Relaxed structures from a DFT study of an adlayer of atomic Cl on Ir(111)

They can include metastable forms and reference structures, such as a clean host or a free molecule. Learned potentials proposed many of the starting structures, and made any amorphous part.

A slab (ClIr96), relaxed in rev-vdW-DF2 with the first 64 atoms held:
97
Lattice="10.9144 0 0 -5.4572 9.4522 0 0 0 27.5" pbc="T T F"
Ir 1.364 0.788 6
Ir 4.093 0.788 6
Ir 6.822 0.788 6
Ir 9.55 0.788 6
Ir 0 3.151 6
Ir 2.729 3.151 6
Ir 5.457 3.151 6
Ir 8.186 3.151 6
Ir -1.364 5.514 6
Ir 1.364 5.514 6
Ir 4.093 5.514 6
Ir 6.822 5.514 6
Ir -2.729 7.877 6
Ir 0 7.877 6
Ir 2.729 7.877 6
Ir 5.457 7.877 6
Ir 0 0 8.228
Ir 2.729 0 8.228
Ir 5.457 0 8.228
Ir 8.186 0 8.228
Ir -1.364 2.363 8.228
Ir 1.364 2.363 8.228
Ir 4.093 2.363 8.228
Ir 6.822 2.363 8.228
Ir -2.729 4.726 8.228
Ir 0 4.726 8.228
Ir 2.729 4.726 8.228
Ir 5.457 4.726 8.228
Ir -4.093 7.089 8.228
Ir -1.364 7.089 8.228
Ir 1.364 7.089 8.228
Ir 4.093 7.089 8.228
Ir 0 1.575 10.456
Ir 2.729 1.575 10.456
Ir 5.457 1.575 10.456
Ir 8.186 1.575 10.456
Ir -1.364 3.938 10.456
Ir 1.364 3.938 10.456
Ir 4.093 3.938 10.456
Ir 6.822 3.938 10.456
Ir -2.729 6.301 10.456
Ir 0 6.301 10.456
Ir 2.729 6.301 10.456
Ir 5.457 6.301 10.456
Ir -4.093 8.665 10.456
Ir -1.364 8.665 10.456
Ir 1.364 8.665 10.456
Ir 4.093 8.665 10.456
Ir 1.364 0.788 12.684
Ir 4.093 0.788 12.684
Ir 6.822 0.788 12.684
Ir 9.55 0.788 12.684
Ir 0 3.151 12.684
Ir 2.729 3.151 12.684
Ir 5.457 3.151 12.684
Ir 8.186 3.151 12.684
Ir -1.364 5.514 12.684
Ir 1.364 5.514 12.684
Ir 4.093 5.514 12.684
Ir 6.822 5.514 12.684
Ir -2.729 7.877 12.684
Ir 0 7.877 12.684
Ir 2.729 7.877 12.684
Ir 5.457 7.877 12.684
Ir 0.005 -0.001 14.893
Ir -1.36 2.361 14.89
Ir 1.367 2.359 14.893
Ir 4.097 2.362 14.895
Ir 6.824 2.36 14.898
Ir -2.724 4.725 14.898
Ir 0.006 4.747 14.935
Ir 2.734 4.724 14.898
Ir 5.462 4.723 14.897
Ir -4.09 7.086 14.895
Ir -1.357 7.087 14.902
Ir 1.367 7.087 14.901
Ir 4.097 7.086 14.898
Ir -2.702 9.437 14.936
Ir 0.005 9.447 14.902
Ir 2.713 9.436 14.935
Ir 0.008 1.571 17.078
Ir 2.732 1.584 17.082
Ir 5.469 1.605 17.075
Ir 8.205 1.582 17.08
Ir -1.36 3.919 17.08
Ir 1.385 3.914 17.082
Ir 4.104 3.929 17.084
Ir 6.837 3.93 17.083
Ir 0.014 6.24 17.106
Ir -2.749 6.277 17.075
Ir 2.775 6.274 17.075
Ir 5.471 6.296 17.084
Ir -4.099 8.657 17.082
Ir -1.402 8.686 17.108
Ir 1.424 8.683 17.106
Ir 4.125 8.659 17.081
Cl 0.01 7.871 18.993

A slab (ClIr96), relaxed in rev-vdW-DF2 with the first 64 atoms held:
97
Lattice="10.9144 0 0 -5.4572 9.4522 0 0 0 27.5" pbc="T T F"
Ir 1.364 0.788 6
Ir 4.093 0.788 6
Ir 6.822 0.788 6
Ir 9.55 0.788 6
Ir 0 3.151 6
Ir 2.729 3.151 6
Ir 5.457 3.151 6
Ir 8.186 3.151 6
Ir -1.364 5.514 6
Ir 1.364 5.514 6
Ir 4.093 5.514 6
Ir 6.822 5.514 6
Ir -2.729 7.877 6
Ir 0 7.877 6
Ir 2.729 7.877 6
Ir 5.457 7.877 6
Ir 0 0 8.228
Ir 2.729 0 8.228
Ir 5.457 0 8.228
Ir 8.186 0 8.228
Ir -1.364 2.363 8.228
Ir 1.364 2.363 8.228
Ir 4.093 2.363 8.228
Ir 6.822 2.363 8.228
Ir -2.729 4.726 8.228
Ir 0 4.726 8.228
Ir 2.729 4.726 8.228
Ir 5.457 4.726 8.228
Ir -4.093 7.089 8.228
Ir -1.364 7.089 8.228
Ir 1.364 7.089 8.228
Ir 4.093 7.089 8.228
Ir 0 1.575 10.456
Ir 2.729 1.575 10.456
Ir 5.457 1.575 10.456
Ir 8.186 1.575 10.456
Ir -1.364 3.938 10.456
Ir 1.364 3.938 10.456
Ir 4.093 3.938 10.456
Ir 6.822 3.938 10.456
Ir -2.729 6.301 10.456
Ir 0 6.301 10.456
Ir 2.729 6.301 10.456
Ir 5.457 6.301 10.456
Ir -4.093 8.665 10.456
Ir -1.364 8.665 10.456
Ir 1.364 8.665 10.456
Ir 4.093 8.665 10.456
Ir 1.364 0.788 12.684
Ir 4.093 0.788 12.684
Ir 6.822 0.788 12.684
Ir 9.55 0.788 12.684
Ir 0 3.151 12.684
Ir 2.729 3.151 12.684
Ir 5.457 3.151 12.684
Ir 8.186 3.151 12.684
Ir -1.364 5.514 12.684
Ir 1.364 5.514 12.684
Ir 4.093 5.514 12.684
Ir 6.822 5.514 12.684
Ir -2.729 7.877 12.684
Ir 0 7.877 12.684
Ir 2.729 7.877 12.684
Ir 5.457 7.877 12.684
Ir 5.462 0.009 14.917
Ir 8.193 0.01 14.914
Ir 1.367 2.36 14.9
Ir 4.106 2.353 14.916
Ir 6.824 2.362 14.884
Ir 9.545 2.352 14.914
Ir 0 4.721 14.89
Ir 2.737 4.721 14.892
Ir 5.472 4.72 14.916
Ir 8.181 4.718 14.918
Ir -4.088 7.087 14.899
Ir -1.362 7.088 14.896
Ir 1.369 7.091 14.89
Ir 4.097 7.088 14.9
Ir -5.451 9.449 14.899
Ir -2.725 9.449 14.899
Ir 0.027 1.566 17.084
Ir 2.724 1.565 17.083
Ir 5.446 1.557 17.113
Ir 8.223 1.554 17.117
Ir -1.321 3.947 17.071
Ir 1.375 3.935 17.078
Ir 4.073 3.95 17.073
Ir 6.831 3.958 17.114
Ir -2.711 6.307 17.081
Ir 0.013 6.294 17.078
Ir 2.737 6.294 17.078
Ir 5.463 6.311 17.083
Ir -1.36 8.646 17.081
Ir 1.378 8.623 17.071
Ir 4.115 8.645 17.084
Ir -4.078 8.656 17.085
Cl 6.835 2.359 19.047

A slab (ClIr96), relaxed in rev-vdW-DF2 with the first 64 atoms held:
97
Lattice="10.9144 0 0 -5.4572 9.4522 0 0 0 27.5" pbc="T T F"
Ir 1.364 0.788 6
Ir 4.093 0.788 6
Ir 6.822 0.788 6
Ir 9.55 0.788 6
Ir 0 3.151 6
Ir 2.729 3.151 6
Ir 5.457 3.151 6
Ir 8.186 3.151 6
Ir -1.364 5.514 6
Ir 1.364 5.514 6
Ir 4.093 5.514 6
Ir 6.822 5.514 6
Ir -2.729 7.877 6
Ir 0 7.877 6
Ir 2.729 7.877 6
Ir 5.457 7.877 6
Ir 0 0 8.228
Ir 2.729 0 8.228
Ir 5.457 0 8.228
Ir 8.186 0 8.228
Ir -1.364 2.363 8.228
Ir 1.364 2.363 8.228
Ir 4.093 2.363 8.228
Ir 6.822 2.363 8.228
Ir -2.729 4.726 8.228
Ir 0 4.726 8.228
Ir 2.729 4.726 8.228
Ir 5.457 4.726 8.228
Ir -4.093 7.089 8.228
Ir -1.364 7.089 8.228
Ir 1.364 7.089 8.228
Ir 4.093 7.089 8.228
Ir 0 1.575 10.456
Ir 2.729 1.575 10.456
Ir 5.457 1.575 10.456
Ir 8.186 1.575 10.456
Ir -1.364 3.938 10.456
Ir 1.364 3.938 10.456
Ir 4.093 3.938 10.456
Ir 6.822 3.938 10.456
Ir -2.729 6.301 10.456
Ir 0 6.301 10.456
Ir 2.729 6.301 10.456
Ir 5.457 6.301 10.456
Ir -4.093 8.665 10.456
Ir -1.364 8.665 10.456
Ir 1.364 8.665 10.456
Ir 4.093 8.665 10.456
Ir 1.364 0.788 12.684
Ir 4.093 0.788 12.684
Ir 6.822 0.788 12.684
Ir 9.55 0.788 12.684
Ir 0 3.151 12.684
Ir 2.729 3.151 12.684
Ir 5.457 3.151 12.684
Ir 8.186 3.151 12.684
Ir -1.364 5.514 12.684
Ir 1.364 5.514 12.684
Ir 4.093 5.514 12.684
Ir 6.822 5.514 12.684
Ir -2.729 7.877 12.684
Ir 0 7.877 12.684
Ir 2.729 7.877 12.684
Ir 5.457 7.877 12.684
Ir -1.359 2.357 14.898
Ir 1.367 2.356 14.897
Ir 4.097 2.361 14.895
Ir 6.828 2.357 14.9
Ir -2.723 4.724 14.899
Ir 0.004 4.723 14.899
Ir 2.736 4.727 14.897
Ir 5.46 4.727 14.899
Ir -4.092 7.088 14.899
Ir -1.36 7.085 14.899
Ir 1.373 7.088 14.898
Ir 4.099 7.101 14.926
Ir -2.728 9.449 14.899
Ir 0.008 9.45 14.9
Ir 2.746 9.442 14.929
Ir 5.45 9.441 14.926
Ir 0.022 1.592 17.076
Ir 2.742 1.57 17.08
Ir 5.465 1.571 17.081
Ir 8.187 1.594 17.078
Ir -1.35 3.934 17.083
Ir 1.377 3.931 17.085
Ir 4.104 3.929 17.081
Ir 6.836 3.93 17.083
Ir -2.715 6.293 17.083
Ir 0.011 6.292 17.083
Ir 2.726 6.274 17.076
Ir 5.484 6.268 17.077
Ir -4.05 8.658 17.077
Ir -1.35 8.656 17.083
Ir 1.349 8.655 17.078
Ir 4.105 8.658 17.151
Cl 4.161 8.619 19.461

A slab (Cl2Ir96), relaxed in rev-vdW-DF2 with the first 64 atoms held:
98
Lattice="10.9144 0 0 -5.4572 9.4522 0 0 0 27.5" pbc="T T F"
Ir 1.364 0.788 6
Ir 4.093 0.788 6
Ir 6.822 0.788 6
Ir 9.55 0.788 6
Ir 0 3.151 6
Ir 2.729 3.151 6
Ir 5.457 3.151 6
Ir 8.186 3.151 6
Ir -1.364 5.514 6
Ir 1.364 5.514 6
Ir 4.093 5.514 6
Ir 6.822 5.514 6
Ir -2.729 7.877 6
Ir 0 7.877 6
Ir 2.729 7.877 6
Ir 5.457 7.877 6
Ir 0 0 8.228
Ir 2.729 0 8.228
Ir 5.457 0 8.228
Ir 8.186 0 8.228
Ir -1.364 2.363 8.228
Ir 1.364 2.363 8.228
Ir 4.093 2.363 8.228
Ir 6.822 2.363 8.228
Ir -2.729 4.726 8.228
Ir 0 4.726 8.228
Ir 2.729 4.726 8.228
Ir 5.457 4.726 8.228
Ir -4.093 7.089 8.228
Ir -1.364 7.089 8.228
Ir 1.364 7.089 8.228
Ir 4.093 7.089 8.228
Ir 0 1.575 10.456
Ir 2.729 1.575 10.456
Ir 5.457 1.575 10.456
Ir 8.186 1.575 10.456
Ir -1.364 3.938 10.456
Ir 1.364 3.938 10.456
Ir 4.093 3.938 10.456
Ir 6.822 3.938 10.456
Ir -2.729 6.301 10.456
Ir 0 6.301 10.456
Ir 2.729 6.301 10.456
Ir 5.457 6.301 10.456
Ir -4.093 8.665 10.456
Ir -1.364 8.665 10.456
Ir 1.364 8.665 10.456
Ir 4.093 8.665 10.456
Ir 1.364 0.788 12.684
Ir 4.093 0.788 12.684
Ir 6.822 0.788 12.684
Ir 9.55 0.788 12.684
Ir 0 3.151 12.684
Ir 2.729 3.151 12.684
Ir 5.457 3.151 12.684
Ir 8.186 3.151 12.684
Ir -1.364 5.514 12.684
Ir 1.364 5.514 12.684
Ir 4.093 5.514 12.684
Ir 6.822 5.514 12.684
Ir -2.729 7.877 12.684
Ir 0 7.877 12.684
Ir 2.729 7.877 12.684
Ir 5.457 7.877 12.684
Ir 5.463 -0.001 14.89
Ir -1.362 2.361 14.889
Ir 1.371 2.361 14.898
Ir 4.097 2.361 14.891
Ir 6.825 2.359 14.891
Ir -2.724 4.726 14.891
Ir 0.027 4.71 14.933
Ir 2.734 4.722 14.898
Ir -4.089 7.087 14.891
Ir -1.361 7.085 14.891
Ir 1.367 7.088 14.889
Ir 4.099 7.086 14.898
Ir -5.452 9.448 14.898
Ir 2.756 9.436 14.933
Ir 2.716 0.008 14.965
Ir 5.444 4.734 14.965
Ir 2.751 1.531 17.103
Ir -0.019 1.586 17.067
Ir 5.499 1.551 17.071
Ir 8.192 1.586 17.083
Ir -1.371 3.928 17.083
Ir 4.142 3.942 17.102
Ir 6.857 3.918 17.083
Ir 1.325 3.961 17.107
Ir -2.687 6.278 17.071
Ir 0.006 6.312 17.083
Ir 2.709 6.312 17.067
Ir 5.479 6.257 17.103
Ir -1.328 8.644 17.082
Ir -4.043 8.668 17.102
Ir 1.358 8.654 17.083
Ir 4.055 8.687 17.108
Cl 2.742 3.142 19.011
Cl 5.467 7.87 19.01

A slab (Cl2Ir96), relaxed in rev-vdW-DF2 with the first 64 atoms held:
98
Lattice="10.9144 0 0 -5.4572 9.4522 0 0 0 27.5" pbc="T T F"
Ir 1.364 0.788 6
Ir 4.093 0.788 6
Ir 6.822 0.788 6
Ir 9.55 0.788 6
Ir 0 3.151 6
Ir 2.729 3.151 6
Ir 5.457 3.151 6
Ir 8.186 3.151 6
Ir -1.364 5.514 6
Ir 1.364 5.514 6
Ir 4.093 5.514 6
Ir 6.822 5.514 6
Ir -2.729 7.877 6
Ir 0 7.877 6
Ir 2.729 7.877 6
Ir 5.457 7.877 6
Ir 0 0 8.228
Ir 2.729 0 8.228
Ir 5.457 0 8.228
Ir 8.186 0 8.228
Ir -1.364 2.363 8.228
Ir 1.364 2.363 8.228
Ir 4.093 2.363 8.228
Ir 6.822 2.363 8.228
Ir -2.729 4.726 8.228
Ir 0 4.726 8.228
Ir 2.729 4.726 8.228
Ir 5.457 4.726 8.228
Ir -4.093 7.089 8.228
Ir -1.364 7.089 8.228
Ir 1.364 7.089 8.228
Ir 4.093 7.089 8.228
Ir 0 1.575 10.456
Ir 2.729 1.575 10.456
Ir 5.457 1.575 10.456
Ir 8.186 1.575 10.456
Ir -1.364 3.938 10.456
Ir 1.364 3.938 10.456
Ir 4.093 3.938 10.456
Ir 6.822 3.938 10.456
Ir -2.729 6.301 10.456
Ir 0 6.301 10.456
Ir 2.729 6.301 10.456
Ir 5.457 6.301 10.456
Ir -4.093 8.665 10.456
Ir -1.364 8.665 10.456
Ir 1.364 8.665 10.456
Ir 4.093 8.665 10.456
Ir 1.364 0.788 12.684
Ir 4.093 0.788 12.684
Ir 6.822 0.788 12.684
Ir 9.55 0.788 12.684
Ir 0 3.151 12.684
Ir 2.729 3.151 12.684
Ir 5.457 3.151 12.684
Ir 8.186 3.151 12.684
Ir -1.364 5.514 12.684
Ir 1.364 5.514 12.684
Ir 4.093 5.514 12.684
Ir 6.822 5.514 12.684
Ir -2.729 7.877 12.684
Ir 0 7.877 12.684
Ir 2.729 7.877 12.684
Ir 5.457 7.877 12.684
Ir 8.193 0.021 14.931
Ir 1.39 2.347 14.935
Ir 6.81 2.349 14.935
Ir -1.36 2.362 14.893
Ir 4.097 2.357 14.895
Ir -2.723 4.721 14.89
Ir -0.018 4.707 14.927
Ir 2.734 4.726 14.889
Ir 5.483 4.71 14.931
Ir -4.089 7.089 14.892
Ir -1.359 7.109 14.932
Ir 1.37 7.087 14.887
Ir 4.097 7.085 14.89
Ir -5.454 9.449 14.892
Ir -2.721 9.45 14.898
Ir 0.004 9.45 14.896
Ir 0.027 1.545 17.076
Ir 8.216 1.514 17.105
Ir 2.695 1.599 17.11
Ir 5.483 1.576 17.088
Ir -1.312 3.958 17.099
Ir 1.386 3.95 17.082
Ir 4.085 3.968 17.076
Ir 6.788 3.972 17.107
Ir -2.73 6.319 17.074
Ir 0.029 6.289 17.08
Ir 2.736 6.295 17.081
Ir 5.46 6.309 17.083
Ir -4.112 8.639 17.078
Ir -1.346 8.603 17.107
Ir 1.403 8.624 17.075
Ir 4.113 8.641 17.084
Cl 4.115 0.787 19.007
Cl 8.205 3.153 19.003

A slab (Cl2Ir96), relaxed in rev-vdW-DF2 with the first 64 atoms held:
98
Lattice="10.9144 0 0 -5.4572 9.4522 0 0 0 27.5" pbc="T T F"
Ir 1.364 0.788 6
Ir 4.093 0.788 6
Ir 6.822 0.788 6
Ir 9.55 0.788 6
Ir 0 3.151 6
Ir 2.729 3.151 6
Ir 5.457 3.151 6
Ir 8.186 3.151 6
Ir -1.364 5.514 6
Ir 1.364 5.514 6
Ir 4.093 5.514 6
Ir 6.822 5.514 6
Ir -2.729 7.877 6
Ir 0 7.877 6
Ir 2.729 7.877 6
Ir 5.457 7.877 6
Ir 0 0 8.228
Ir 2.729 0 8.228
Ir 5.457 0 8.228
Ir 8.186 0 8.228
Ir -1.364 2.363 8.228
Ir 1.364 2.363 8.228
Ir 4.093 2.363 8.228
Ir 6.822 2.363 8.228
Ir -2.729 4.726 8.228
Ir 0 4.726 8.228
Ir 2.729 4.726 8.228
Ir 5.457 4.726 8.228
Ir -4.093 7.089 8.228
Ir -1.364 7.089 8.228
Ir 1.364 7.089 8.228
Ir 4.093 7.089 8.228
Ir 0 1.575 10.456
Ir 2.729 1.575 10.456
Ir 5.457 1.575 10.456
Ir 8.186 1.575 10.456
Ir -1.364 3.938 10.456
Ir 1.364 3.938 10.456
Ir 4.093 3.938 10.456
Ir 6.822 3.938 10.456
Ir -2.729 6.301 10.456
Ir 0 6.301 10.456
Ir 2.729 6.301 10.456
Ir 5.457 6.301 10.456
Ir -4.093 8.665 10.456
Ir -1.364 8.665 10.456
Ir 1.364 8.665 10.456
Ir 4.093 8.665 10.456
Ir 1.364 0.788 12.684
Ir 4.093 0.788 12.684
Ir 6.822 0.788 12.684
Ir 9.55 0.788 12.684
Ir 0 3.151 12.684
Ir 2.729 3.151 12.684
Ir 5.457 3.151 12.684
Ir 8.186 3.151 12.684
Ir -1.364 5.514 12.684
Ir 1.364 5.514 12.684
Ir 4.093 5.514 12.684
Ir 6.822 5.514 12.684
Ir -2.729 7.877 12.684
Ir 0 7.877 12.684
Ir 2.729 7.877 12.684
Ir 5.457 7.877 12.684
Ir 8.193 0.012 14.906
Ir 1.368 2.361 14.893
Ir 4.105 2.353 14.911
Ir 6.825 2.361 14.876
Ir 9.544 2.351 14.906
Ir -2.732 4.742 14.949
Ir 0.002 4.721 14.886
Ir 2.738 4.721 14.888
Ir 5.472 4.72 14.912
Ir -4.085 7.088 14.9
Ir -1.362 7.088 14.895
Ir 1.369 7.09 14.886
Ir 4.097 7.087 14.893
Ir -5.43 9.436 14.934
Ir -2.724 9.446 14.9
Ir -0.016 9.447 14.949
Ir 0.019 1.584 17.083
Ir 2.724 1.601 17.075
Ir 5.452 1.573 17.107
Ir 8.215 1.558 17.11
Ir -1.313 3.931 17.07
Ir 1.375 3.932 17.079
Ir 4.075 3.949 17.073
Ir 6.821 3.944 17.108
Ir -2.706 6.255 17.102
Ir 0.048 6.274 17.071
Ir 2.739 6.296 17.079
Ir 5.433 6.292 17.075
Ir 1.396 8.624 17.07
Ir 4.095 8.644 17.083
Ir -4.127 8.684 17.11
Ir -1.313 8.668 17.103
Cl -2.713 7.868 19.008
Cl 6.832 2.361 19.066

A slab (Cl2Ir96), relaxed in rev-vdW-DF2 with the first 64 atoms held:
98
Lattice="10.9144 0 0 -5.4572 9.4522 0 0 0 27.5" pbc="T T F"
Ir 1.364 0.788 6
Ir 4.093 0.788 6
Ir 6.822 0.788 6
Ir 9.55 0.788 6
Ir 0 3.151 6
Ir 2.729 3.151 6
Ir 5.457 3.151 6
Ir 8.186 3.151 6
Ir -1.364 5.514 6
Ir 1.364 5.514 6
Ir 4.093 5.514 6
Ir 6.822 5.514 6
Ir -2.729 7.877 6
Ir 0 7.877 6
Ir 2.729 7.877 6
Ir 5.457 7.877 6
Ir 0 0 8.228
Ir 2.729 0 8.228
Ir 5.457 0 8.228
Ir 8.186 0 8.228
Ir -1.364 2.363 8.228
Ir 1.364 2.363 8.228
Ir 4.093 2.363 8.228
Ir 6.822 2.363 8.228
Ir -2.729 4.726 8.228
Ir 0 4.726 8.228
Ir 2.729 4.726 8.228
Ir 5.457 4.726 8.228
Ir -4.093 7.089 8.228
Ir -1.364 7.089 8.228
Ir 1.364 7.089 8.228
Ir 4.093 7.089 8.228
Ir 0 1.575 10.456
Ir 2.729 1.575 10.456
Ir 5.457 1.575 10.456
Ir 8.186 1.575 10.456
Ir -1.364 3.938 10.456
Ir 1.364 3.938 10.456
Ir 4.093 3.938 10.456
Ir 6.822 3.938 10.456
Ir -2.729 6.301 10.456
Ir 0 6.301 10.456
Ir 2.729 6.301 10.456
Ir 5.457 6.301 10.456
Ir -4.093 8.665 10.456
Ir -1.364 8.665 10.456
Ir 1.364 8.665 10.456
Ir 4.093 8.665 10.456
Ir 1.364 0.788 12.684
Ir 4.093 0.788 12.684
Ir 6.822 0.788 12.684
Ir 9.55 0.788 12.684
Ir 0 3.151 12.684
Ir 2.729 3.151 12.684
Ir 5.457 3.151 12.684
Ir 8.186 3.151 12.684
Ir -1.364 5.514 12.684
Ir 1.364 5.514 12.684
Ir 4.093 5.514 12.684
Ir 6.822 5.514 12.684
Ir -2.729 7.877 12.684
Ir 0 7.877 12.684
Ir 2.729 7.877 12.684
Ir 5.457 7.877 12.684
Ir 5.463 0.014 14.917
Ir -1.364 2.362 14.893
Ir 1.371 2.36 14.895
Ir 4.111 2.353 14.915
Ir 6.812 2.35 14.917
Ir -2.726 4.72 14.892
Ir 0.005 4.723 14.89
Ir 2.735 4.722 14.895
Ir 5.464 4.743 14.932
Ir -4.09 7.088 14.898
Ir -1.358 7.09 14.892
Ir 1.366 7.089 14.893
Ir 4.101 7.088 14.898
Ir -5.452 9.446 14.898
Ir -2.74 9.437 14.932
Ir 2.751 9.439 14.934
Ir 0.012 1.606 17.074
Ir 2.717 1.583 17.075
Ir 5.464 1.572 17.142
Ir 8.218 1.587 17.076
Ir -1.352 3.932 17.082
Ir 1.373 3.933 17.081
Ir 4.081 3.945 17.075
Ir 6.856 3.937 17.074
Ir 5.471 6.245 17.106
Ir -2.681 6.274 17.076
Ir 0.011 6.294 17.082
Ir 2.708 6.276 17.074
Ir -1.346 8.635 17.074
Ir 1.37 8.631 17.076
Ir -4.038 8.681 17.106
Ir 4.059 8.684 17.109
Cl 5.47 7.869 18.997
Cl 5.491 1.545 19.461

A slab (Cl4Ir96), relaxed in rev-vdW-DF2 with the first 64 atoms held:
100
Lattice="10.9144 0 0 -5.4572 9.4522 0 0 0 27.5" pbc="T T F"
Ir 1.364 0.788 6
Ir 4.093 0.788 6
Ir 6.822 0.788 6
Ir 9.55 0.788 6
Ir 0 3.151 6
Ir 2.729 3.151 6
Ir 5.457 3.151 6
Ir 8.186 3.151 6
Ir -1.364 5.514 6
Ir 1.364 5.514 6
Ir 4.093 5.514 6
Ir 6.822 5.514 6
Ir -2.729 7.877 6
Ir 0 7.877 6
Ir 2.729 7.877 6
Ir 5.457 7.877 6
Ir 0 0 8.228
Ir 2.729 0 8.228
Ir 5.457 0 8.228
Ir 8.186 0 8.228
Ir -1.364 2.363 8.228
Ir 1.364 2.363 8.228
Ir 4.093 2.363 8.228
Ir 6.822 2.363 8.228
Ir -2.729 4.726 8.228
Ir 0 4.726 8.228
Ir 2.729 4.726 8.228
Ir 5.457 4.726 8.228
Ir -4.093 7.089 8.228
Ir -1.364 7.089 8.228
Ir 1.364 7.089 8.228
Ir 4.093 7.089 8.228
Ir 0 1.575 10.456
Ir 2.729 1.575 10.456
Ir 5.457 1.575 10.456
Ir 8.186 1.575 10.456
Ir -1.364 3.938 10.456
Ir 1.364 3.938 10.456
Ir 4.093 3.938 10.456
Ir 6.822 3.938 10.456
Ir -2.729 6.301 10.456
Ir 0 6.301 10.456
Ir 2.729 6.301 10.456
Ir 5.457 6.301 10.456
Ir -4.093 8.665 10.456
Ir -1.364 8.665 10.456
Ir 1.364 8.665 10.456
Ir 4.093 8.665 10.456
Ir 1.364 0.788 12.684
Ir 4.093 0.788 12.684
Ir 6.822 0.788 12.684
Ir 9.55 0.788 12.684
Ir 0 3.151 12.684
Ir 2.729 3.151 12.684
Ir 5.457 3.151 12.684
Ir 8.186 3.151 12.684
Ir -1.364 5.514 12.684
Ir 1.364 5.514 12.684
Ir 4.093 5.514 12.684
Ir 6.822 5.514 12.684
Ir -2.729 7.877 12.684
Ir 0 7.877 12.684
Ir 2.729 7.877 12.684
Ir 5.457 7.877 12.684
Ir 0.001 -0.001 14.881
Ir 5.459 -0.001 14.881
Ir -1.357 2.361 14.888
Ir 4.1 2.361 14.888
Ir -2.727 4.725 14.881
Ir 0.005 4.721 14.888
Ir 2.73 4.725 14.881
Ir 5.463 4.721 14.888
Ir -4.086 7.087 14.888
Ir 1.371 7.087 14.888
Ir -2.723 9.447 14.888
Ir 2.734 9.447 14.888
Ir 1.376 2.356 14.99
Ir 6.834 2.356 14.99
Ir -1.352 7.082 14.99
Ir 4.105 7.082 14.99
Ir 0.034 1.581 17.103
Ir 2.72 1.581 17.109
Ir 5.491 1.581 17.103
Ir 8.177 1.581 17.109
Ir -1.355 3.933 17.055
Ir 1.376 3.906 17.103
Ir 4.102 3.933 17.055
Ir 6.833 3.906 17.103
Ir -2.694 6.307 17.103
Ir -0.009 6.307 17.109
Ir 2.763 6.307 17.103
Ir 5.448 6.307 17.109
Ir -1.352 8.632 17.103
Ir 4.105 8.632 17.103
Ir -4.084 8.659 17.055
Ir 1.373 8.659 17.055
Cl 4.098 0.785 19.047
Cl 9.555 0.785 19.047
Cl 1.369 5.511 19.047
Cl 6.826 5.511 19.047

A slab (Cl4Ir96), relaxed in rev-vdW-DF2 with the first 64 atoms held:
100
Lattice="10.9144 0 0 -5.4572 9.4522 0 0 0 27.5" pbc="T T F"
Ir 1.364 0.788 6
Ir 4.093 0.788 6
Ir 6.822 0.788 6
Ir 9.55 0.788 6
Ir 0 3.151 6
Ir 2.729 3.151 6
Ir 5.457 3.151 6
Ir 8.186 3.151 6
Ir -1.364 5.514 6
Ir 1.364 5.514 6
Ir 4.093 5.514 6
Ir 6.822 5.514 6
Ir -2.729 7.877 6
Ir 0 7.877 6
Ir 2.729 7.877 6
Ir 5.457 7.877 6
Ir 0 0 8.228
Ir 2.729 0 8.228
Ir 5.457 0 8.228
Ir 8.186 0 8.228
Ir -1.364 2.363 8.228
Ir 1.364 2.363 8.228
Ir 4.093 2.363 8.228
Ir 6.822 2.363 8.228
Ir -2.729 4.726 8.228
Ir 0 4.726 8.228
Ir 2.729 4.726 8.228
Ir 5.457 4.726 8.228
Ir -4.093 7.089 8.228
Ir -1.364 7.089 8.228
Ir 1.364 7.089 8.228
Ir 4.093 7.089 8.228
Ir 0 1.575 10.456
Ir 2.729 1.575 10.456
Ir 5.457 1.575 10.456
Ir 8.186 1.575 10.456
Ir -1.364 3.938 10.456
Ir 1.364 3.938 10.456
Ir 4.093 3.938 10.456
Ir 6.822 3.938 10.456
Ir -2.729 6.301 10.456
Ir 0 6.301 10.456
Ir 2.729 6.301 10.456
Ir 5.457 6.301 10.456
Ir -4.093 8.665 10.456
Ir -1.364 8.665 10.456
Ir 1.364 8.665 10.456
Ir 4.093 8.665 10.456
Ir 1.364 0.788 12.684
Ir 4.093 0.788 12.684
Ir 6.822 0.788 12.684
Ir 9.55 0.788 12.684
Ir 0 3.151 12.684
Ir 2.729 3.151 12.684
Ir 5.457 3.151 12.684
Ir 8.186 3.151 12.684
Ir -1.364 5.514 12.684
Ir 1.364 5.514 12.684
Ir 4.093 5.514 12.684
Ir 6.822 5.514 12.684
Ir -2.729 7.877 12.684
Ir 0 7.877 12.684
Ir 2.729 7.877 12.684
Ir 5.457 7.877 12.684
Ir 8.191 -0.001 14.884
Ir 6.848 2.348 14.918
Ir -1.361 2.359 14.884
Ir 4.098 2.362 14.884
Ir 0.005 4.725 14.884
Ir 2.755 4.711 14.918
Ir 5.46 4.722 14.884
Ir -4.088 7.088 14.884
Ir -1.338 7.074 14.918
Ir 1.367 7.085 14.884
Ir -5.431 9.437 14.918
Ir -2.725 9.448 14.884
Ir 5.438 0.011 14.956
Ir 1.345 2.374 14.956
Ir 8.167 4.737 14.956
Ir 4.074 7.1 14.956
Ir 5.461 1.533 17.101
Ir 0.039 1.594 17.101
Ir 2.735 1.571 17.068
Ir 8.182 1.577 17.083
Ir -1.357 3.935 17.067
Ir 1.368 3.896 17.101
Ir 4.089 3.94 17.083
Ir 6.861 3.957 17.101
Ir -2.725 6.259 17.101
Ir -0.004 6.304 17.082
Ir 2.767 6.32 17.102
Ir 5.464 6.298 17.068
Ir 4.096 8.622 17.102
Ir -4.097 8.667 17.082
Ir -1.326 8.683 17.101
Ir 1.371 8.661 17.067
Cl 9.54 0.792 19.035
Cl 5.446 3.157 19.035
Cl 1.356 5.52 19.035
Cl -2.737 7.883 19.035
